Relaxed structures from a DFT study of randomly placed Hf vacancies in Al3Hf (I4/mmm); D022 structure, 6.2 per 100 lattice sites, or 25% of the Hf sites

They can include metastable forms, forms that only their symmetry keeps from distorting, and reference structures, such as a clean host or a free molecule. Many lattices were held, and may come from another functional. Learned potentials proposed many of the starting structures, and made any amorphous part.

A periodic cell (144 Al and 36 Hf atoms), relaxed in PBEsol with the lattice free:
180
Lattice="-7.8057 7.8058 -8.7041 3.9118 11.6957 8.6847 11.6995 3.9126 -8.6876" pbc="T T T"
Al 7.659 7.946 -13.053
Hf 1.934 9.745 -13.078
Al 4.045 11.556 -13.038
Hf 1.975 13.643 -13.029
Hf 5.834 13.686 -13.046
Al 3.902 15.62 -13.017
Al 1.937 7.808 -10.87
Al 5.847 7.758 -10.857
Al -3.86 9.748 -10.876
Al 3.843 9.764 -10.856
Al 7.822 9.762 -10.877
Al -1.935 11.721 -10.861
Al 1.922 11.725 -10.861
Al 5.85 11.753 -10.872
Al 3.887 13.611 -10.9
Al 7.794 13.677 -10.914
Al 5.906 15.631 -10.91
Al 5.9 19.498 -10.938
Al 0.008 9.761 -10.849
Al -0.019 13.669 -10.845
Al 5.852 9.792 -8.755
Hf 7.805 11.782 -8.753
Hf 7.829 19.437 -8.758
Al 5.712 21.262 -8.763
Al 1.946 5.836 -8.662
Al 5.851 5.839 -8.682
Al 9.763 5.867 -8.707
Hf -3.914 7.807 -8.673
Hf 3.897 7.812 -8.689
Hf 7.784 7.818 -8.697
Al -1.933 9.773 -8.657
Al 1.93 9.791 -8.668
Al 9.737 9.78 -8.716
Hf -3.896 11.7 -8.705
Hf 3.89 11.724 -8.702
Al 5.719 13.819 -8.738
Hf 7.789 15.647 -8.739
Al 2.229 17.562 -8.672
Al 5.568 17.551 -8.735
Hf 0.011 7.804 -8.649
Hf -0.006 11.802 -8.625
Al 2.101 13.842 -8.644
Hf 0.018 15.65 -8.639
Al -1.947 11.714 -6.553
Al 7.802 13.644 -6.561
Al 9.759 19.449 -6.58
Al 7.754 21.437 -6.593
Al 5.853 3.902 -6.509
Al 9.765 3.914 -6.527
Al -3.885 5.839 -6.534
Al -0.025 5.832 -6.507
Al 3.934 5.851 -6.504
Al 7.8 5.862 -6.511
Al 11.694 5.857 -6.53
Al -5.863 7.819 -6.537
Al -1.948 7.774 -6.504
Al 5.844 7.822 -6.513
Al 9.752 7.821 -6.519
Al 1.951 7.851 -6.511
Al -3.943 9.766 -6.505
Al 0.016 9.767 -6.476
Al 3.906 9.786 -6.508
Al 7.799 9.763 -6.523
Al 11.692 9.773 -6.507
Al 1.936 11.702 -6.492
Al 5.848 11.721 -6.537
Al 9.757 11.711 -6.529
Al -0.003 13.664 -6.491
Al 3.932 13.652 -6.523
Al -1.97 15.599 -6.491
Al 1.93 15.638 -6.495
Al 5.895 15.631 -6.539
Al 9.711 15.614 -6.529
Al 3.901 17.549 -6.456
Al 0.024 17.56 -6.484
Al 7.807 17.558 -6.538
Al 5.892 19.47 -6.546
Al -3.884 13.622 -6.447
Al 0.297 3.906 -4.357
Hf -1.923 5.792 -4.352
Al -3.871 7.812 -4.359
Al -3.67 11.676 -4.351
Al 7.782 11.698 -4.366
Hf -5.831 13.635 -4.374
Hf 5.862 13.681 -4.373
Hf 9.748 13.657 -4.356
Al -0.074 15.514 -4.358
Al 3.745 15.47 -4.392
Al 11.887 15.465 -4.403
Al 7.807 15.618 -4.356
Hf 9.805 17.5 -4.377
Hf 1.935 17.593 -4.366
Hf 5.842 17.558 -4.366
Al 3.893 19.513 -4.387
Al 7.967 19.626 -4.364
Al 3.626 3.875 -4.319
Al 7.79 3.905 -4.345
Hf 5.817 5.838 -4.322
Al 3.729 7.671 -4.316
Al -0.019 7.813 -4.349
Al 7.791 7.808 -4.339
Hf 5.79 9.742 -4.349
Hf 1.947 9.795 -4.299
Hf 9.776 9.785 -4.321
Al -0.153 11.797 -4.304
Al 3.777 11.851 -4.342
Al 11.854 11.853 -4.319
Al -3.901 13.656 -2.253
Al -0.02 1.974 -2.205
Al -1.972 3.901 -2.172
Al -0.03 5.842 -2.194
Al 3.933 5.824 -2.178
Al -1.962 7.776 -2.193
Al 5.876 7.813 -2.193
Al 9.707 7.82 -2.167
Al 1.936 7.852 -2.152
Al -0.007 9.739 -2.215
Al 3.921 9.817 -2.179
Al 7.781 9.751 -2.171
Al 11.714 9.789 -2.247
Al -1.918 11.704 -2.156
Al 1.97 11.713 -2.187
Al 5.865 11.698 -2.188
Al 9.705 11.689 -2.177
Al 0 13.635 -2.211
Al 3.974 13.663 -2.166
Al 7.796 13.662 -2.16
Al 11.692 13.671 -2.198
Al -1.942 15.588 -2.219
Al 1.964 15.63 -2.211
Al 5.862 15.61 -2.178
Al 9.756 15.596 -2.169
Al 13.668 15.616 -2.228
Al 7.802 17.549 -2.185
Al 11.709 17.545 -2.199
Al 0.031 17.575 -2.222
Al 3.917 17.553 -2.181
Al 1.977 19.501 -2.173
Al 1.957 3.916 -2.094
Al -1.935 19.51 -2.147
Al -1.806 9.901 -0.057
Al -1.8 13.505 -0.054
Hf -0.009 15.612 -0.074
Al 1.931 1.946 -0.007
Hf 0.032 3.947 -0.015
Al 2.129 6.018 -0.031
Hf 0.005 7.791 -0.015
Al 5.7 9.594 0.041
Al 1.966 9.763 0.036
Hf 7.79 11.624 0.02
Hf 3.928 11.727 0.033
Al 1.79 13.489 -0.048
Al 9.882 13.484 0.001
Al 5.882 13.632 0.011
Hf 3.883 15.546 -0.029
Hf 7.823 15.571 0.036
Hf 11.732 15.586 -0.033
Al -1.953 17.527 -0.028
Al 1.961 17.543 0
Al 5.703 6.028 0.073
Al -0.026 9.751 2.128
Al 5.849 11.695 2.129
Al 1.957 15.599 2.134
Al 5.856 15.587 2.094
Al 1.937 3.903 2.168
Al 1.956 7.804 2.21
Al 3.895 9.747 2.183
Al 1.983 11.71 2.187
Al 9.715 11.69 2.191
Al 7.854 13.646 2.18
Al 0.011 13.694 2.176
Al 3.874 13.67 2.188
Al 11.715 13.683 2.173
Al 3.99 7.928 4.297
Al 4.067 11.678 4.333
Al 7.541 11.706 4.331
Hf 9.728 13.645 4.342
Hf 1.967 13.714 4.322
Al 3.909 9.735 6.472
Hf 3.881 11.634 8.622

A periodic cell (144 Al and 36 Hf atoms), relaxed in PBEsol with the lattice free:
180
Lattice="13.5931 -1.938 -4.3558 -1.9433 5.8559 -13.09 5.8394 13.656 4.3586" pbc="T T T"
Al 9.7 3.911 -15.287
Al 7.706 5.875 -15.282
Al 11.696 5.88 -15.279
Al 13.557 7.84 -15.237
Al 7.901 4.085 -13.068
Al 11.485 4.062 -13.081
Hf 1.941 5.842 -13.11
Hf -1.902 5.908 -13.07
Hf 5.772 5.901 -13.097
Al 7.886 7.684 -13.052
Al 3.723 7.947 -13.088
Hf 13.562 9.731 -13.08
Hf 5.812 9.762 -13.057
Al 7.762 11.7 -13.068
Hf 13.659 13.598 -13.08
Al 15.542 15.652 -13.079
Al 11.508 7.662 -13.041
Hf 9.717 9.768 -13.031
Al 11.661 11.704 -13.034
Al 3.894 13.658 -10.961
Al 11.649 1.965 -10.898
Al 5.807 3.909 -10.9
Al 9.693 3.883 -10.87
Al 13.586 3.923 -10.89
Al -0.002 5.843 -10.898
Al 3.894 5.849 -10.892
Al 7.742 5.865 -10.872
Al 11.652 5.862 -10.872
Al 1.942 7.76 -10.875
Al 5.765 7.824 -10.915
Al 9.703 7.822 -10.903
Al 13.645 7.81 -10.911
Al 11.644 9.738 -10.913
Al 3.901 9.775 -10.891
Al 7.766 9.766 -10.87
Al 15.507 9.756 -10.861
Al 1.963 11.702 -10.861
Al 5.859 11.703 -10.922
Al 9.691 11.703 -10.879
Al 13.646 11.707 -10.897
Al 7.785 13.666 -10.908
Al 11.68 13.706 -10.924
Al 15.543 13.667 -10.897
Al 9.729 15.599 -10.906
Al 13.613 15.622 -10.917
Al 17.484 15.614 -10.903
Al 11.67 17.55 -10.915
Al 9.678 6.149 -8.753
Al 2.086 9.901 -8.76
Al 2.108 13.47 -8.753
Hf 3.885 15.602 -8.759
Al 9.539 1.818 -8.727
Al 13.579 2.011 -8.714
Hf -0.043 3.935 -8.73
Hf 3.959 3.915 -8.687
Hf 11.561 3.927 -8.738
Hf 7.796 3.951 -8.711
Al 1.946 5.84 -8.72
Al 5.987 6.024 -8.681
Al 13.463 5.991 -8.709
Hf 0.03 7.836 -8.722
Hf 3.861 7.795 -8.718
Al 13.376 9.737 -8.723
Al 5.818 9.77 -8.717
Hf 7.819 11.698 -8.698
Hf 15.58 11.651 -8.743
Al 5.697 13.488 -8.748
Al 9.902 13.518 -8.693
Al 13.457 13.469 -8.661
Hf 7.779 15.544 -8.746
Hf 11.723 15.638 -8.715
Hf 15.492 15.573 -8.711
Al 5.843 17.543 -8.733
Al 9.722 17.533 -8.742
Al 9.86 9.599 -8.62
Al 7.785 9.704 -6.693
Al 3.869 1.982 -6.559
Al 5.827 3.928 -6.615
Al 13.575 3.934 -6.557
Al 15.503 5.856 -6.579
Al 5.835 7.815 -6.593
Al 15.562 9.773 -6.562
Al 5.872 11.711 -6.552
Al 13.606 11.658 -6.563
Al 7.796 13.675 -6.562
Al 15.576 13.656 -6.576
Al 5.849 15.602 -6.561
Al 13.59 15.671 -6.559
Al 9.743 0.025 -6.51
Al 13.597 0.031 -6.523
Al 7.756 2.014 -6.486
Al 11.645 1.982 -6.53
Al 1.939 3.922 -6.536
Al 9.696 3.913 -6.515
Al 11.625 5.84 -6.527
Al 3.862 5.872 -6.521
Al 7.785 5.852 -6.516
Al 1.944 7.79 -6.516
Al 13.637 7.83 -6.544
Al 3.887 9.712 -6.54
Al 11.651 9.756 -6.477
Al 9.732 11.687 -6.541
Al 3.896 13.685 -6.533
Al 11.694 13.675 -6.491
Al 9.751 15.608 -6.548
Al 7.794 17.555 -6.543
Al 9.685 7.849 -6.434
Al 7.62 8.036 -4.454
Al 7.571 0.174 -4.388
Al 11.627 3.94 -4.353
Al 7.45 3.955 -4.352
Hf 9.647 5.879 -4.386
Hf 13.59 5.877 -4.375
Al 15.721 7.644 -4.381
Al 11.528 7.931 -4.371
Hf 1.967 9.742 -4.368
Hf 13.668 9.69 -4.381
Hf 17.469 9.819 -4.382
Al 7.806 11.414 -4.413
Al 4.063 11.548 -4.421
Al 11.673 11.663 -4.422
Al 15.385 11.864 -4.372
Hf 5.881 13.639 -4.389
Hf 9.705 13.647 -4.371
Hf 17.487 13.68 -4.351
Al 3.895 15.589 -4.375
Al 7.793 15.638 -4.354
Al 11.658 0.054 -4.313
Hf 1.982 2.024 -4.349
Hf 9.665 1.988 -4.333
Hf 13.621 2.013 -4.34
Al 4.197 3.92 -4.297
Hf 1.975 5.869 -4.331
Al 4.143 7.817 -4.332
Al 11.833 15.478 -4.308
Al 3.954 5.88 -2.325
Al 5.821 -0.067 -2.169
Al 3.884 1.942 -2.207
Al 7.773 1.992 -2.15
Al 11.652 2.018 -2.174
Al 1.921 3.935 -2.188
Al 9.704 3.921 -2.165
Al 13.591 3.926 -2.173
Al 7.778 5.846 -2.189
Al 15.523 5.842 -2.178
Al 11.654 5.869 -2.188
Al 9.699 7.771 -2.212
Al 13.609 7.801 -2.186
Al 17.487 7.857 -2.166
Al 7.74 9.736 -2.16
Al 11.702 9.736 -2.202
Al 3.898 9.775 -2.24
Al 15.563 9.76 -2.179
Al 9.715 11.732 -2.215
Al 13.619 11.657 -2.193
Al 17.499 11.732 -2.171
Al 5.849 11.765 -2.198
Al 11.668 13.614 -2.242
Al 3.889 13.652 -2.203
Al 7.8 13.67 -2.176
Al 5.833 15.623 -2.193
Al 5.824 7.798 -2.139
Al 5.768 3.937 -2.02
Al 9.699 9.737 -0.075
Hf 11.664 11.674 -0.064
Al 2.116 2.134 -0.002
Al 2.215 5.894 -0.021
Al 5.54 5.869 -0.001
Hf 7.744 7.775 -0.042
Hf 11.664 7.798 -0.002
Al 5.674 9.637 -0.039
Al 13.642 9.738 -0.022
Hf 7.756 11.691 -0.041
Hf 15.513 11.786 -0.003
Al 5.861 13.688 -0.005
Al 9.853 13.786 -0.031
Al 9.711 11.693 2.148
Al 7.769 9.746 2.152
Al 5.842 11.712 2.165
Al 7.787 13.666 2.152

A periodic cell (144 Al and 36 Hf atoms), relaxed in PBEsol with the lattice free:
180
Lattice="-1.9447 -13.6146 -4.3517 13.6623 -1.9513 -4.354 5.8577 -5.8411 13.0638" pbc="T T T"
Al 9.699 -15.556 -6.492
Al 7.825 -13.602 -6.52
Al 11.722 -13.567 -6.542
Al 9.754 -11.672 -6.545
Al 11.717 -9.736 -6.523
Al 7.664 -15.731 -4.356
Al 11.688 -15.564 -4.398
Hf 9.762 -9.735 -4.352
Al 7.685 -7.915 -4.359
Hf 9.747 -5.835 -4.356
Hf 5.845 -13.648 -4.325
Hf 9.711 -13.618 -4.347
Al 3.853 -11.705 -4.337
Al 11.73 -11.672 -4.346
Al 7.667 -11.548 -4.333
Al 11.736 -7.785 -4.35
Al 11.87 -3.75 -4.339
Al 1.894 -11.67 -2.264
Al 5.841 -11.657 -2.262
Al 11.701 -17.508 -2.183
Al 9.771 -15.553 -2.176
Al 13.663 -15.571 -2.18
Al 7.808 -13.655 -2.183
Al -0.028 -13.615 -2.173
Al 3.933 -13.636 -2.202
Al 11.728 -13.632 -2.174
Al 9.804 -11.69 -2.199
Al 13.662 -11.678 -2.188
Al 0.013 -9.713 -2.176
Al 3.898 -9.732 -2.199
Al 7.826 -9.734 -2.165
Al 11.718 -9.728 -2.163
Al 1.947 -7.784 -2.164
Al 5.86 -7.751 -2.162
Al 9.778 -7.796 -2.169
Al 13.656 -7.804 -2.2
Al 3.905 -5.903 -2.186
Al 7.808 -5.891 -2.195
Al 11.709 -5.859 -2.187
Al 5.854 -3.894 -2.198
Al 9.81 -3.912 -2.212
Al 13.648 -3.934 -2.176
Al 7.808 -1.919 -2.151
Al 5.863 -15.516 -2.142
Hf 0.034 -15.505 -0.051
Al 2.132 -13.451 -0.074
Al 5.857 -10.044 -0.061
Al 9.766 -17.5 0.015
Al 13.657 -17.499 -0.002
Hf 3.897 -15.577 -0.007
Hf 7.798 -15.544 0.042
Hf 11.684 -15.517 0.027
Al 13.68 -13.619 0.026
Al 9.617 -13.445 0.025
Al 5.82 -13.348 0.043
Hf 0 -11.688 -0.035
Hf 11.754 -11.655 0.028
Al 2.112 -9.866 -0.01
Al 9.638 -9.857 -0.009
Al 13.817 -9.583 0.023
Hf 0.077 -7.77 0.022
Hf 3.994 -7.813 -0.002
Hf 7.738 -7.831 -0.022
Hf 11.669 -7.772 -0.001
Al 13.802 -5.972 -0.03
Al 2.14 -5.725 0.046
Al 9.596 -5.736 -0.001
Al 5.889 -5.61 -0.015
Hf 0.053 -3.887 0.014
Hf 11.727 -3.942 -0.012
Al 5.701 -2.099 0.009
Al 2.107 -1.817 0.019
Al 5.869 -15.541 2.127
Al 7.788 -13.582 2.089
Al 11.732 -13.621 2.116
Al 15.682 -13.614 2.146
Al 1.971 -7.837 2.138
Al 3.972 -5.853 2.145
Al 1.967 -3.861 2.134
Al 13.649 -19.448 2.188
Al 7.85 -17.493 2.214
Al 11.713 -17.514 2.183
Al 15.603 -17.508 2.201
Al 1.944 -15.555 2.164
Al 9.787 -15.574 2.213
Al 13.654 -15.599 2.184
Al 3.893 -13.641 2.164
Al 1.908 -11.676 2.189
Al 9.799 -11.682 2.23
Al 13.668 -11.629 2.161
Al 15.64 -9.776 2.204
Al 3.945 -9.708 2.192
Al 7.795 -9.719 2.182
Al 11.71 -9.732 2.175
Al 5.866 -7.804 2.2
Al 9.762 -7.802 2.165
Al 13.637 -7.789 2.182
Al 7.803 -5.89 2.172
Al 11.704 -5.844 2.172
Al 15.612 -5.808 2.178
Al 5.875 -3.883 2.219
Al 9.798 -3.893 2.202
Al 3.915 -1.942 2.215
Al 5.871 -11.719 2.27
Al 15.747 -19.574 4.347
Al 4.21 -15.567 4.347
Hf 1.973 -13.64 4.346
Al 7.834 -11.963 4.293
Al 4.054 -11.824 4.341
Hf 2.004 -9.767 4.345
Hf 5.877 -9.759 4.335
Hf 9.752 -9.798 4.348
Hf 13.645 -9.746 4.348
Al 11.687 -7.809 4.34
Al 15.618 -7.803 4.324
Al 3.802 -7.658 4.34
Hf 13.663 -5.863 4.33
Al 3.754 -4.029 4.324
Al 11.704 -19.44 4.376
Hf 1.964 -17.49 4.364
Hf 13.643 -17.501 4.38
Hf 9.789 -17.439 4.402
Al 7.674 -15.373 4.383
Al 15.478 -15.437 4.366
Al 11.717 -15.257 4.417
Al 11.72 -11.952 4.357
Al 15.469 -11.835 4.35
Al 7.812 -7.816 4.357
Hf 5.89 -5.81 4.37
Hf 9.737 -5.823 4.365
Al 7.811 -3.862 4.37
Al 3.897 -17.47 6.529
Al 7.802 -17.47 6.538
Al 11.711 -17.541 6.545
Al 9.745 -15.559 6.509
Al 13.674 -15.583 6.532
Al 3.851 -13.635 6.539
Al 9.759 -11.653 6.521
Al 17.575 -11.676 6.543
Al 5.877 -11.64 6.534
Al 13.651 -11.64 6.545
Al 3.93 -9.73 6.52
Al 7.819 -9.737 6.531
Al 11.702 -9.733 6.528
Al 15.625 -9.748 6.53
Al 5.876 -7.803 6.54
Al 13.66 -7.786 6.535
Al 17.511 -7.796 6.51
Al 7.813 -5.873 6.544
Al 11.711 -5.849 6.548
Al 5.803 -3.867 6.533
Al 9.783 -19.458 6.566
Al 5.849 -15.567 6.577
Al 7.815 -13.604 6.584
Al 11.729 -13.642 6.627
Al 15.673 -13.622 6.563
Al 9.759 -7.782 6.556
Al 3.965 -5.844 6.561
Al 5.815 -17.748 8.643
Hf 7.749 -15.574 8.674
Hf 3.903 -15.538 8.688
Al 9.898 -13.795 8.697
Al 5.856 -13.619 8.679
Hf 3.917 -11.684 8.693
Hf 7.853 -11.717 8.701
Hf 11.705 -11.672 8.705
Al 5.876 -9.74 8.745
Al 13.653 -9.724 8.73
Hf 3.915 -7.787 8.713
Hf 15.6 -7.792 8.715
Al 5.986 -5.702 8.732
Al 9.757 -9.731 8.752
Hf 7.822 -7.779 8.768
Hf 11.677 -7.748 8.764
Al 9.632 -5.66 8.751
Al 5.868 -11.697 10.897
Al 7.797 -9.751 10.898
Al 5.864 -7.808 10.9
Al 9.755 -7.752 10.889
Al 7.802 -5.828 10.865
